Relaxed structures from a DFT study of Na on Si's site in SiC (P63mc)

They can include metastable forms and reference structures, such as a clean host or a free molecule. Learned potentials proposed many of the starting structures, and made any amorphous part.

A periodic cell (C48NaSi47, charge +3, atomic moments summing to 1 μB), relaxed in r2SCAN:
96
Lattice="0 0 10.0772 9.2335 5.3309 0 0 10.6619 0" pbc="T T T"
Si 6.152 5.336 0.013
Si -0.001 5.365 0.006
Si 1.546 8.035 0.036
Si 3.076 10.67 0.016
Si 7.685 13.364 0.034
Na 0.002 1.5 1.424
C 1.807 2.853 1.759
C 7.423 8.181 1.758
C 4.652 2.72 1.877
C 3.088 5.402 1.883
C 6.171 5.379 1.908
C 1.49 8.119 1.937
C 4.577 8.055 1.878
C 3.046 10.711 1.912
C 6.142 10.729 1.882
C 9.231 10.71 1.887
C 7.74 13.451 1.934
Si 3.138 1.813 2.515
Si 1.541 4.511 2.513
Si 4.61 4.479 2.525
Si 6.091 7.142 2.513
Si 3.055 7.169 2.53
Si 4.614 9.812 2.526
Si 7.688 9.841 2.514
Si 6.173 12.5 2.528
Si 9.231 12.484 2.553
Si 7.635 4.537 2.715
Si 1.584 9.864 2.73
C 9.211 5.718 3.173
C 9.23 6.818 4.206
C 1.518 4.379 4.393
C 4.612 4.408 4.414
C 0.002 7.071 4.442
C 3.076 7.059 4.41
C 6.123 7.063 4.394
C 4.625 9.74 4.414
C 7.716 9.714 4.394
C 3.112 12.393 4.396
C 6.157 12.391 4.409
C 1.595 9.679 4.597
C 7.654 15.011 4.588
Si 1.559 2.568 4.934
Si 7.677 7.903 4.936
Si 0.002 5.283 5.044
Si 3.071 5.286 5.031
Si 4.6 7.966 5.037
Si 6.167 10.617 5.03
Si 4.636 13.297 5.036
Si 6.103 5.311 5.074
Si 1.566 7.895 5.089
Si 3.136 10.639 5.078
Si 7.673 13.225 5.085
Si 0.011 10.451 5.218
C 1.528 2.643 6.852
C 0.001 5.313 6.932
C 3.071 5.321 6.915
C 6.127 5.316 6.941
C 4.606 7.98 6.918
C 7.707 7.974 6.853
C 3.111 10.648 6.945
C 6.163 10.651 6.914
C 4.628 13.31 6.917
C 1.555 7.95 6.956
C 7.68 13.281 6.952
C 0.002 10.637 7.093
Si 0.001 3.543 7.516
Si 3.097 3.555 7.503
Si 7.606 6.256 7.519
Si 6.14 8.886 7.506
Si 1.632 11.586 7.518
Si 1.543 6.186 7.585
Si 4.596 6.216 7.569
Si 0.001 8.74 7.553
Si 3.083 8.869 7.573
Si 4.641 11.547 7.57
Si 7.693 11.516 7.582
Si 6.152 14.2 7.57
Si 0 10.658 9.299
C 1.562 0.936 9.434
C 0.001 3.575 9.428
C 3.118 3.603 9.395
C 7.672 6.263 9.437
C -0.001 8.862 9.439
C 6.116 8.933 9.396
C 6.167 3.575 9.459
C 1.542 6.25 9.48
C 4.629 6.246 9.464
C 3.065 8.909 9.462
C 4.604 11.576 9.464
C 7.692 11.579 9.478
Si 1.599 2.756 9.984
Si 7.635 8.085 9.984
Si 4.626 2.692 10.07
Si 3.087 5.369 10.076
Si 4.604 8.025 10.071
Si 6.144 10.701 10.076

A periodic cell (C48NaSi47, charge -2, atomic moments summing to 0.5 μB), relaxed in r2SCAN:
96
Lattice="0 0 10.0772 9.2335 5.3309 0 0 10.6619 0" pbc="T T T"
Si 1.575 2.677 0.027
Si 4.626 2.675 0.007
Si 0.003 5.318 0.007
Si 3.094 5.327 0.008
Si 6.167 5.334 0.007
Si 1.536 7.984 0.007
Si 4.607 8.003 0.004
Si 0.007 10.623 0.025
Si 3.067 10.668 0.009
Si 6.146 10.667 0.003
Si 7.706 13.316 0.008
C 1.747 2.794 1.802
C 7.396 8.167 1.765
C 9.224 15.747 1.799
C 0.005 5.323 1.891
C 6.165 5.327 1.893
C 3.108 5.361 1.893
C 1.556 7.963 1.892
C 4.582 8.007 1.89
C 3.068 10.662 1.889
C 6.128 10.682 1.89
C 4.651 13.325 1.89
C 7.682 13.284 1.894
Si 3.065 1.808 2.498
Si 1.575 4.423 2.5
Si 4.623 4.439 2.512
Si 0.004 7.1 2.513
Si 3.074 7.103 2.516
Si 6.111 7.099 2.527
Na 9.175 7.135 2.502
Si 1.504 9.763 2.496
Si 4.597 9.781 2.516
Si 7.68 9.814 2.528
Si 6.154 12.441 2.517
Si 7.728 15.081 2.498
C 3.076 1.781 4.412
C 1.545 4.442 4.413
C 4.619 4.442 4.411
C 0.002 7.105 4.412
C 3.079 7.109 4.411
C 6.153 7.108 4.419
C 1.535 9.773 4.407
C 4.615 9.774 4.413
C 7.694 9.774 4.418
C 6.157 12.436 4.411
C 7.696 15.098 4.41
C 9.223 7.114 4.681
Si 4.611 2.662 5.029
Si 0.01 5.324 5.03
Si 3.077 5.328 5.031
Si 6.167 5.326 5.029
Si 1.54 8.004 5.028
Si 4.615 7.997 5.033
Si 3.065 10.669 5.024
Si 6.156 10.662 5.033
Si 7.697 13.33 5.03
Si 1.512 2.652 5.055
Si 9.232 5.361 5.052
Si 7.72 7.982 5.069
C 0.004 5.325 6.924
C 3.088 5.336 6.919
C 6.162 5.33 6.922
C 1.544 7.986 6.916
C 4.61 7.998 6.92
C 3.075 10.664 6.921
C 6.151 10.666 6.921
C 4.629 13.328 6.917
C 7.696 13.316 6.917
C 1.57 2.679 6.959
C 7.667 8.012 6.968
C 0.004 10.627 6.957
Si 1.535 0.891 7.572
Si 0.01 3.545 7.565
Si 3.098 3.561 7.561
Si 1.547 6.213 7.555
Si 4.625 6.222 7.554
Si 7.707 6.216 7.564
Si 0.004 8.863 7.559
Si 3.072 8.888 7.554
Si 6.14 8.894 7.557
Si 7.697 11.544 7.554
Si 4.612 11.555 7.554
Si 6.167 14.214 7.555
C 3.115 3.571 9.425
C 4.627 6.228 9.45
C 0.005 8.845 9.422
C 3.072 8.885 9.45
C 6.126 8.903 9.433
C 7.694 11.539 9.45
C 0.007 3.551 9.456
C 1.547 6.207 9.452
C 7.703 6.213 9.455
C 1.54 11.547 9.459
C 4.615 11.557 9.45
C 6.172 14.217 9.452
Si 7.681 8.003 10.03

A periodic cell (C48NaSi47, atomic moments summing to 1.6 μB), relaxed in r2SCAN:
96
Lattice="0 0 10.0772 9.2335 5.3309 0 0 10.6619 0" pbc="T T T"
Si 4.624 2.67 0
Si 0.001 5.328 0.001
Si 3.086 5.335 0
Si 6.159 5.332 0.002
Si 1.539 7.988 -0.001
Si 4.607 8.001 0
Si 3.075 10.664 0
Si 7.695 13.316 0.001
C 1.793 2.811 1.785
C 7.436 8.145 1.783
C 0 10.369 1.786
C -0.001 5.33 1.889
C 6.157 5.331 1.891
C 3.097 5.351 1.887
C 1.545 7.968 1.887
C 4.58 8.004 1.887
C 3.076 10.661 1.888
C 6.132 10.682 1.886
C 4.642 13.332 1.887
C 7.684 13.292 1.888
Si 4.617 4.442 2.52
Si 1.554 4.471 2.523
Si 3.076 7.109 2.524
Si 6.119 7.109 2.52
Na 9.224 7.11 2.511
Si 1.555 9.747 2.523
Si 4.61 9.773 2.519
Si 7.678 9.802 2.521
Si 3.109 12.436 2.524
Si 6.156 12.436 2.524
Si 9.231 12.435 2.519
Si 7.679 15.073 2.522
C 1.542 4.446 4.416
C 4.617 4.441 4.414
C 0 7.107 4.413
C 3.077 7.107 4.412
C 6.149 7.108 4.414
C 1.541 9.768 4.415
C 4.616 9.773 4.413
C 7.691 9.778 4.414
C 3.083 12.439 4.416
C 6.155 12.437 4.412
C 7.693 15.097 4.415
C 0 1.776 4.714
Si 0 5.331 5.037
Si 3.082 5.334 5.037
Si 6.157 5.331 5.037
Si 1.541 7.992 5.037
Si 4.612 7.998 5.037
Si 3.078 10.662 5.038
Si 6.152 10.664 5.037
Si 4.622 13.328 5.038
Si 7.694 13.321 5.037
Si 1.559 2.676 5.06
Si 7.674 8.008 5.058
Si 0.001 10.638 5.058
C 0.001 5.33 6.924
C 3.084 5.337 6.921
C 6.157 5.331 6.924
C 1.542 7.989 6.921
C 4.609 7.998 6.921
C 3.078 10.662 6.925
C 6.151 10.667 6.921
C 4.625 13.329 6.922
C 7.692 13.319 6.921
C 1.557 2.676 6.955
C 7.676 8.007 6.953
C 0 10.64 6.953
Si 0.001 3.556 7.557
Si 3.099 3.566 7.554
Si 1.543 6.215 7.556
Si 4.621 6.224 7.556
Si 7.694 6.218 7.557
Si 0.001 8.861 7.553
Si 3.074 8.885 7.556
Si 6.136 8.896 7.553
Si 1.542 11.549 7.557
Si 7.694 11.545 7.556
Si 4.615 11.554 7.556
Si 6.162 14.216 7.557
C 1.539 0.889 9.45
C 3.106 3.57 9.433
C 0.001 8.853 9.431
C 6.128 8.901 9.431
C 0 3.554 9.451
C 1.544 6.213 9.451
C 4.623 6.226 9.451
C 7.695 6.22 9.452
C 3.07 8.888 9.451
C 7.694 11.542 9.45
C 4.613 11.556 9.451
C 6.165 14.216 9.452
Si 1.556 2.675 10.043
Si 7.675 8.008 10.046
Si 0 10.64 10.046
Si 6.148 10.666 10.076

A periodic cell (C48NaSi47, charge +2, atomic moments summing to 0.5 μB), relaxed in r2SCAN:
96
Lattice="0 0 10.0772 9.2335 5.3309 0 0 10.6619 0" pbc="T T T"
C 1.801 2.817 1.777
C 7.402 8.16 1.774
C 9.229 15.66 1.775
C 0.001 5.332 1.887
C 6.152 5.328 1.887
C 3.091 5.352 1.879
C 1.536 7.977 1.878
C 4.58 8.009 1.881
C 3.079 10.661 1.887
C 6.135 10.672 1.877
C 4.638 13.328 1.879
C 7.686 13.288 1.881
Si 4.615 4.441 2.525
Si 1.554 4.479 2.526
Si 3.08 7.109 2.535
Si 6.108 7.094 2.533
Na 9.228 7.107 2.518
Si 1.575 9.754 2.537
Si 4.614 9.772 2.524
Si 7.694 9.816 2.536
Si 3.116 12.432 2.527
Si 6.156 12.439 2.534
Si 9.23 12.437 2.525
Si 7.66 15.068 2.533
C 1.54 4.447 4.414
C 4.615 4.442 4.412
C -0.001 7.108 4.414
C 3.075 7.107 4.413
C 6.144 7.107 4.418
C 1.543 9.767 4.42
C 4.616 9.773 4.413
C 7.691 9.78 4.419
C 3.082 12.437 4.415
C 6.153 12.438 4.413
C 7.689 15.094 4.417
C 9.226 7.103 4.76
Si 4.622 2.668 5.041
Si 0.003 5.335 5.044
Si 3.082 5.334 5.04
Si 6.149 5.327 5.044
Si 1.539 7.988 5.042
Si 4.606 8 5.042
Si 3.083 10.661 5.044
Si 6.149 10.667 5.042
Si 7.692 13.316 5.042
Si 1.577 2.687 5.054
Si 7.654 8.018 5.055
Si 9.232 15.947 5.057
C 0.001 5.332 6.925
C 3.082 5.337 6.92
C 6.156 5.33 6.925
C 1.543 7.991 6.924
C 4.609 7.996 6.924
C 3.08 10.661 6.926
C 6.153 10.667 6.924
C 4.623 13.327 6.92
C 7.691 13.32 6.923
C 1.548 2.67 6.955
C 7.686 8.003 6.957
C 0.002 10.649 6.959
Si 3.103 3.568 7.546
Si 0 8.858 7.545
Si 6.133 8.897 7.544
Si 0.003 3.564 7.554
Si 1.542 6.217 7.555
Si 4.618 6.221 7.555
Si 7.687 6.214 7.553
Si 3.076 8.886 7.556
Si 1.549 11.546 7.554
Si 7.695 11.547 7.556
Si 4.617 11.553 7.555
Si 6.158 14.214 7.555
C 3.106 3.57 9.428
C 1.543 6.216 9.45
C 4.623 6.225 9.449
C 0 8.853 9.434
C 3.075 8.888 9.449
C 6.13 8.9 9.434
C 7.696 11.544 9.449
C 4.616 11.555 9.449
C 6.164 14.217 9.45
C 0.004 3.558 9.451
C 7.695 6.218 9.451
C 1.546 11.55 9.451
Si 1.561 2.677 10.032
Si 7.688 8.005 10.028
Si 0.006 10.65 10.028
Si 0.004 5.336 10.075
Si 3.085 5.338 10.071
Si 6.154 5.329 10.074
Si 1.547 7.992 10.07
Si 4.608 7.996 10.072
Si 3.085 10.661 10.075
Si 6.155 10.671 10.069
Si 4.626 13.329 10.071
Si 7.69 13.319 10.073

A periodic cell (C92NaSi91, charge -3), relaxed in r2SCAN:
184
Lattice="1.5389 7.9964 10.0772 10.7724 7.9964 0 -9.2335 10.6619 0" pbc="T T T"
Si -3.087 5.352 0.003
Si 3.088 5.351 0.004
Si -1.541 7.995 0.001
Si 1.529 7.999 0.001
Si 4.598 8.003 0.005
Si -3.061 10.654 0.004
Si 3.082 10.662 0.002
Si -1.55 13.306 0.003
Si 4.631 13.31 0.005
C 1.538 2.668 1.889
C -0.001 5.332 1.89
C 3.077 5.339 1.894
C -4.62 8 1.89
C -1.54 7.998 1.891
C 1.536 7.999 1.889
C 4.611 7.996 1.895
C 7.693 7.993 1.887
C -6.154 10.661 1.891
C -3.073 10.655 1.895
C 0.003 10.663 1.889
C 3.083 10.664 1.891
C 6.164 10.659 1.893
C 9.234 10.663 1.887
C -4.621 13.323 1.893
C -1.549 13.32 1.893
C 1.539 13.331 1.888
C 4.629 13.323 1.895
C 7.695 13.336 1.892
C -3.079 15.99 1.887
C -0.004 15.989 1.888
C 3.08 15.991 1.89
C 1.539 18.658 2.175
Si -1.54 4.431 2.516
Si 1.539 4.433 2.519
Si -3.084 7.111 2.521
Si 0 7.107 2.523
Si 3.075 7.111 2.528
Si 6.165 7.11 2.514
Si 10.773 9.75 2.539
Si -4.627 9.779 2.521
Si -1.536 9.775 2.524
Si 1.542 9.775 2.521
Si 4.624 9.774 2.52
Si 7.709 9.763 2.518
Si -6.17 12.432 2.519
Si -3.084 12.433 2.523
Si 0 12.445 2.514
Si 3.079 12.447 2.514
Si 6.163 12.434 2.524
Si -4.618 15.101 2.515
Si -1.532 15.107 2.515
Si 1.538 15.119 2.514
Si 4.608 15.109 2.518
Si 0.021 17.779 2.536
Si 3.057 17.781 2.537
C 1.54 4.45 4.415
C 0 7.109 4.412
C 3.074 7.111 4.417
C -4.609 9.773 4.421
C -1.534 9.772 4.415
C 1.541 9.774 4.41
C 4.616 9.774 4.412
C 7.695 9.769 4.423
C -6.159 12.438 4.425
C -3.079 12.434 4.42
C 0 12.446 4.405
C 3.077 12.447 4.405
C 6.155 12.434 4.42
C 9.224 12.441 4.411
C -4.613 15.101 4.407
C -1.543 15.098 4.415
C 1.538 15.11 4.419
C 4.62 15.1 4.418
C 7.689 15.104 4.411
C -3.081 17.765 4.408
C -0.031 17.751 4.449
C 3.109 17.752 4.452
C 1.539 20.471 4.453
Si -0.008 5.33 5.038
Si -1.542 7.991 5.039
Si 4.619 7.992 5.037
Si -3.071 10.657 5.047
Si 0.006 10.669 5.037
Si 3.076 10.67 5.037
Si 6.155 10.655 5.048
Si -4.62 13.326 5.042
Si -1.54 13.326 5.04
Si 1.538 13.334 5.038
Si 4.617 13.327 5.042
Si 7.693 13.328 5.043
Si -6.15 15.993 5.037
Si -3.078 15.991 5.039
Si -0.009 15.992 5.048
Si 3.084 15.993 5.049
Si 6.155 15.994 5.043
Si 1.538 18.658 5.003
Si 1.537 7.998 5.071
Si 9.234 10.667 5.052
Si -1.544 18.65 5.051
Si 4.621 18.653 5.051
Si 3.074 21.335 5.056
C 1.538 7.994 6.949
C -3.071 10.659 6.935
C 0.004 10.678 6.902
C 3.075 10.68 6.903
C 6.15 10.659 6.937
C -4.612 13.324 6.93
C -1.539 13.329 6.928
C 1.54 13.335 6.928
C 4.617 13.331 6.929
C 7.685 13.323 6.93
C 10.755 13.316 6.905
C -6.139 15.985 6.905
C -3.073 15.992 6.927
C 0.002 15.989 6.937
C 3.076 15.991 6.938
C 6.15 15.997 6.93
C 9.22 15.979 6.905
C -4.605 18.649 6.904
C -1.541 18.66 6.937
C 1.543 18.661 6.922
C 4.625 18.664 6.94
C -0.008 21.321 6.939
C 3.084 21.329 6.944
Si -0.029 8.9 7.579
Si 3.105 8.902 7.58
Si -1.529 11.549 7.572
Si 1.539 11.547 7.554
Si 7.69 11.546 7.569
Si 4.608 11.55 7.573
Si -3.077 14.218 7.562
Si 0 14.215 7.562
Si 3.078 14.217 7.564
Si 6.154 14.221 7.564
Si 9.237 14.214 7.557
Si -7.696 16.843 7.58
Si -4.622 16.886 7.555
Si -1.538 16.882 7.562
Si 1.538 16.888 7.558
Si 4.613 16.884 7.565
Si 7.701 16.875 7.573
Si -3.084 19.54 7.576
Si 0.003 19.541 7.562
Si 3.078 19.549 7.563
Si 6.164 19.546 7.569
Si 1.535 22.214 7.576
Si 4.623 22.219 7.577
C 3.345 9.042 9.341
C 10.505 17.035 9.34
C 3.077 24.565 9.341
C 1.538 11.553 9.447
C 9.234 14.213 9.449
C -4.619 16.887 9.448
C -1.559 11.605 9.463
C 4.637 11.604 9.463
C -3.081 14.231 9.456
C 0.003 14.22 9.456
C 3.076 14.223 9.458
C 6.159 14.232 9.457
C -1.538 16.873 9.457
C 1.534 16.883 9.456
C 4.598 16.882 9.458
C 7.643 16.875 9.464
C -3.022 19.54 9.466
C 0.009 19.527 9.459
C 3.085 19.541 9.458
C 6.166 19.535 9.46
C -1.541 22.211 9.46
C 1.506 22.163 9.466
C 4.656 22.167 9.466
Na 1.541 7.993 10.031
Si -0.025 10.652 10.055
Si 3.103 10.654 10.057
Si 1.54 13.316 10.076
Si 7.703 13.333 10.073
Si -3.094 16.005 10.074
Si 9.23 16.017 10.055
Si -4.613 18.689 10.058
Si 1.547 18.659 10.076
Si 7.704 18.653 10.075
Si -3.082 21.323 10.075
Si 3.081 21.326 10.072
Si 1.559 23.967 10.056
Si 4.596 23.972 10.057

A periodic cell (C92NaSi91, charge -1, atomic moments summing to 1.1 μB), relaxed in r2SCAN:
184
Lattice="1.5389 7.9964 10.0772 10.7724 7.9964 0 -9.2335 10.6619 0" pbc="T T T"
Si -1.545 2.711 0.012
Si 0.007 5.333 0.002
Si 6.153 5.332 0.002
Si -3.079 5.352 0.004
Si 3.088 5.352 0.005
Si -4.615 8.006 0.001
Si -1.534 7.998 0.003
Si 1.535 8.001 0.002
Si 4.602 8.003 0.007
Si 7.652 7.992 0.016
Si -3.059 10.659 0.006
Si 0.011 10.664 0.002
Si 3.082 10.663 0.003
Si 6.159 10.667 0.002
Si -4.617 13.329 -0.001
Si -1.547 13.312 0.004
Si 1.545 13.324 0.001
Si 4.633 13.318 0.005
Si -0.026 15.959 0.018
Si 3.113 15.967 0.013
C 1.539 2.666 1.889
C 0.001 5.333 1.891
C 3.079 5.338 1.894
C -4.617 8 1.89
C -1.537 7.998 1.892
C 1.538 8 1.889
C 4.614 7.998 1.894
C 7.692 7.994 1.897
C -6.156 10.662 1.891
C -3.072 10.657 1.894
C 0.005 10.664 1.89
C 3.081 10.666 1.891
C 6.16 10.663 1.89
C 9.236 10.665 1.894
C -4.617 13.325 1.891
C -1.542 13.325 1.892
C 1.541 13.332 1.888
C 4.625 13.329 1.891
C 7.696 13.333 1.891
C -3.077 15.993 1.889
C -0.005 15.992 1.899
C 3.082 15.995 1.896
C 1.529 18.653 2.133
Si -1.538 4.441 2.521
Si 1.541 4.436 2.518
Si -3.08 7.112 2.519
Si 0.003 7.109 2.521
Si 3.075 7.112 2.525
Si 6.157 7.108 2.523
Si -4.623 9.78 2.521
Si -1.535 9.775 2.522
Si 1.542 9.775 2.521
Si 4.621 9.776 2.52
Si 7.7 9.771 2.523
Si 10.775 9.75 2.537
Si -6.163 12.435 2.52
Si -3.08 12.435 2.52
Si 0.002 12.444 2.515
Si 3.081 12.446 2.516
Si 6.16 12.439 2.523
Si -4.617 15.101 2.515
Si -1.538 15.104 2.525
Si 1.54 15.113 2.522
Si 4.617 15.109 2.525
Si 0.017 17.779 2.55
Si 3.058 17.785 2.537
C 1.542 4.447 4.413
C 0.001 7.11 4.416
C 3.076 7.112 4.419
C -4.61 9.775 4.419
C -1.535 9.775 4.413
C 1.541 9.775 4.415
C 4.617 9.776 4.412
C 7.696 9.771 4.421
C -6.157 12.439 4.422
C -3.076 12.437 4.415
C 0.002 12.448 4.407
C 3.078 12.448 4.407
C 6.155 12.438 4.418
C 9.226 12.441 4.412
C -4.611 15.101 4.407
C -1.541 15.101 4.418
C 1.539 15.112 4.419
C 4.62 15.104 4.418
C 7.69 15.104 4.411
C -3.079 17.766 4.412
C 3.102 17.759 4.446
C 1.539 20.463 4.446
C -0.026 17.756 4.451
Si -0.005 5.328 5.028
Si -1.545 7.994 5.028
Si 4.622 7.995 5.034
Si -3.074 10.662 5.04
Si 0.003 10.673 5.027
Si 3.079 10.673 5.032
Si 6.156 10.659 5.044
Si 9.235 10.665 5.049
Si -4.616 13.325 5.037
Si -1.539 13.329 5.039
Si 1.541 13.336 5.038
Si 4.617 13.33 5.041
Si 7.692 13.328 5.04
Si -6.147 15.991 5.027
Si -3.077 15.992 5.041
Si 3.084 15.997 5.048
Si 6.155 15.996 5.039
Si 1.539 18.659 5.019
Si 4.621 18.656 5.049
Si 3.076 21.33 5.048
Si 1.539 7.999 5.052
Si -0.006 15.994 5.053
Si -1.543 18.653 5.053
C -3.072 10.663 6.93
C 0.002 10.681 6.903
C 3.076 10.681 6.903
C 6.152 10.662 6.934
C -4.61 13.326 6.927
C -1.537 13.333 6.927
C 1.541 13.334 6.928
C 4.619 13.332 6.928
C 7.692 13.328 6.93
C 10.76 13.318 6.906
C -6.139 15.985 6.905
C -3.073 15.994 6.929
C 0.003 15.99 6.939
C 3.078 15.993 6.936
C 6.153 15.998 6.928
C 9.22 15.986 6.906
C -4.604 18.651 6.905
C -1.54 18.661 6.938
C 1.544 18.661 6.928
C 4.625 18.664 6.938
C -0.006 21.323 6.936
C 3.085 21.328 6.938
C 1.542 7.999 6.963
Si -0.028 8.906 7.522
Si -7.691 16.846 7.523
Si 3.121 8.913 7.569
Si 7.692 11.549 7.564
Si -1.535 11.559 7.558
Si 1.544 11.553 7.552
Si 4.614 11.555 7.567
Si -3.075 14.22 7.56
Si 0.003 14.218 7.563
Si 3.08 14.219 7.562
Si 6.155 14.222 7.559
Si 9.234 14.216 7.551
Si -4.615 16.887 7.553
Si -1.536 16.884 7.563
Si 1.54 16.887 7.559
Si 4.614 16.885 7.561
Si 7.692 16.882 7.558
Si -3.078 19.544 7.571
Si 0.004 19.543 7.56
Si 3.081 19.548 7.56
Si 6.162 19.549 7.562
Si 1.536 22.208 7.56
Si 4.626 22.211 7.561
C 3.329 9.032 9.347
C 10.479 17.054 9.338
C 3.08 24.539 9.34
C 1.546 11.558 9.449
C -4.609 16.888 9.45
C -1.552 11.587 9.454
C 4.638 11.598 9.46
C -3.076 14.226 9.455
C 0.006 14.22 9.457
C 3.081 14.224 9.456
C 6.162 14.233 9.455
C 9.235 14.217 9.451
C -1.532 16.88 9.458
C 1.539 16.886 9.456
C 4.609 16.886 9.455
C 7.661 16.887 9.454
C -3.028 19.544 9.461
C 0.014 19.538 9.457
C 3.087 19.546 9.456
C 6.162 19.544 9.456
C -1.536 22.214 9.457
C 1.525 22.181 9.456
C 4.641 22.184 9.455
Na 1.514 7.985 9.99
Si 3.105 10.666 10.068
Si -4.602 18.683 10.069

A periodic cell (C92NaSi91, charge +1, atomic moments summing to 1.1 μB), relaxed in r2SCAN:
184
Lattice="1.5389 7.9964 10.0772 10.7724 7.9964 0 -9.2335 10.6619 0" pbc="T T T"
Si -1.549 2.722 0.02
Si 1.558 2.726 0.015
Si 0.001 5.344 0.005
Si 6.147 5.328 0.003
Si -3.078 5.353 0.006
Si 3.082 5.355 0.007
Si -4.611 7.997 0.005
Si -1.536 7.999 0.004
Si 1.534 8.001 0.004
Si 4.598 7.997 0.007
Si 7.642 7.979 0.019
Si -6.099 10.651 0.017
Si -3.059 10.653 0.007
Si 0.005 10.661 0.005
Si 3.079 10.662 0.004
Si 6.155 10.665 0.004
Si -4.612 13.332 0.004
Si -1.554 13.311 0.006
Si 1.54 13.318 0.002
Si 4.635 13.315 0.007
Si -0.04 15.947 0.016
Si 3.117 15.951 0.017
C 1.54 2.671 1.896
C 0 5.335 1.894
C 3.078 5.337 1.894
C -4.615 7.998 1.891
C -1.537 7.999 1.893
C 1.539 8 1.892
C 4.614 7.998 1.893
C 7.689 7.994 1.898
C -6.151 10.661 1.897
C -3.075 10.661 1.892
C 0.002 10.664 1.893
C 3.081 10.664 1.892
C 6.161 10.663 1.89
C 9.234 10.669 1.899
C -4.619 13.327 1.89
C -1.543 13.325 1.891
C 1.54 13.33 1.888
C 4.623 13.327 1.892
C 7.695 13.332 1.891
C -3.08 15.992 1.889
C -0.004 15.989 1.897
C 3.082 15.99 1.897
C 1.536 18.661 2.213
Si -1.542 4.454 2.527
Si 1.541 4.452 2.527
Si -3.076 7.111 2.523
Si 0.003 7.114 2.524
Si 3.074 7.113 2.526
Si 6.146 7.103 2.526
Si -4.606 9.771 2.529
Si -1.536 9.776 2.523
Si 1.541 9.775 2.522
Si 4.619 9.777 2.521
Si 7.692 9.775 2.529
Si -6.153 12.441 2.529
Si -3.079 12.437 2.525
Si 0 12.442 2.52
Si 3.08 12.443 2.519
Si 6.16 12.44 2.525
Si -4.618 15.104 2.521
Si -1.548 15.097 2.527
Si 1.539 15.101 2.527
Si 4.626 15.099 2.528
Si 10.773 9.816 2.561
Si -0.036 17.749 2.561
Si 3.113 17.75 2.559
C 1.54 4.445 4.416
C 0.002 7.11 4.422
C 3.077 7.11 4.423
C -4.613 9.775 4.42
C -1.537 9.775 4.415
C 1.541 9.773 4.421
C 4.618 9.776 4.412
C 7.694 9.772 4.421
C -6.157 12.44 4.421
C -3.078 12.438 4.417
C 0 12.444 4.411
C 3.078 12.446 4.409
C 6.156 12.439 4.418
C 9.227 12.441 4.414
C -4.614 15.102 4.411
C -1.541 15.103 4.418
C 1.539 15.108 4.42
C 4.618 15.105 4.418
C 7.691 15.105 4.414
C -3.078 17.768 4.413
C -0.013 17.762 4.452
C 3.091 17.764 4.451
C 1.539 20.453 4.452
Si -0.007 5.329 5.029
Si -1.544 7.996 5.029
Si 1.541 7.998 5.049
Si 4.622 7.997 5.028
Si -3.074 10.663 5.042
Si 0.001 10.67 5.027
Si 3.08 10.673 5.026
Si 6.154 10.664 5.042
Si -4.613 13.327 5.041
Si -1.539 13.327 5.039
Si 1.539 13.329 5.039
Si 4.617 13.329 5.04
Si 7.691 13.331 5.041
Si -6.148 15.991 5.029
Si -3.078 15.992 5.04
Si 6.155 15.994 5.042
Si 1.539 18.659 5.049
Si 9.225 10.67 5.053
Si -0.003 15.984 5.053
Si 3.08 15.985 5.054
Si -1.548 18.659 5.051
Si 4.627 18.662 5.054
Si 3.085 21.332 5.054
C -3.075 10.662 6.931
C 0 10.68 6.91
C 3.081 10.684 6.907
C 6.155 10.664 6.932
C -4.611 13.325 6.928
C -1.537 13.333 6.928
C 1.54 13.332 6.929
C 4.617 13.335 6.927
C 7.691 13.328 6.93
C 10.757 13.316 6.908
C -6.14 15.982 6.909
C -3.075 15.994 6.928
C 0.001 15.993 6.936
C 3.078 15.993 6.937
C 6.151 15.995 6.928
C 9.219 15.986 6.911
C -4.6 18.654 6.908
C -1.537 18.658 6.934
C 1.541 18.66 6.935
C 4.621 18.661 6.937
C -0.006 21.322 6.935
C 3.081 21.326 6.939
C 1.542 7.995 6.987
Si -0.036 8.907 7.52
Si 3.12 8.914 7.518
Si 1.541 11.557 7.548
Si 9.231 14.214 7.55
Si -7.696 16.83 7.52
Si -4.614 16.882 7.549
Si -1.541 11.56 7.554
Si 4.621 11.563 7.554
Si 7.692 11.552 7.563
Si -3.076 14.218 7.559
Si 0.001 14.218 7.562
Si 3.078 14.219 7.563
Si 6.154 14.221 7.56
Si -1.537 16.881 7.563
Si 1.539 16.883 7.565
Si 4.615 16.883 7.564
Si 7.686 16.882 7.555
Si -3.07 19.549 7.558
Si 0.002 19.545 7.564
Si 3.08 19.546 7.566
Si 6.16 19.547 7.564
Si 1.533 22.205 7.559
Si 4.626 22.205 7.559
C 3.368 9.058 9.347
C 3.075 24.539 9.348
C 10.492 17.044 9.357
C -1.554 11.58 9.452
C 1.541 11.557 9.45
C 4.638 11.586 9.453
C -3.077 14.222 9.454
C 0.003 14.22 9.457
C 3.078 14.222 9.458
C 6.158 14.225 9.455
C 9.231 14.213 9.451
C -4.616 16.884 9.451
C -1.538 16.879 9.457
C 1.537 16.884 9.459
C 4.609 16.884 9.458
C 7.665 16.886 9.453
C 0.005 19.539 9.457
C 3.081 19.543 9.458
C 6.16 19.543 9.457
C -3.042 19.55 9.454
C -1.539 22.214 9.457
C 1.522 22.177 9.455
C 4.634 22.181 9.454
Na 1.556 7.987 10.035
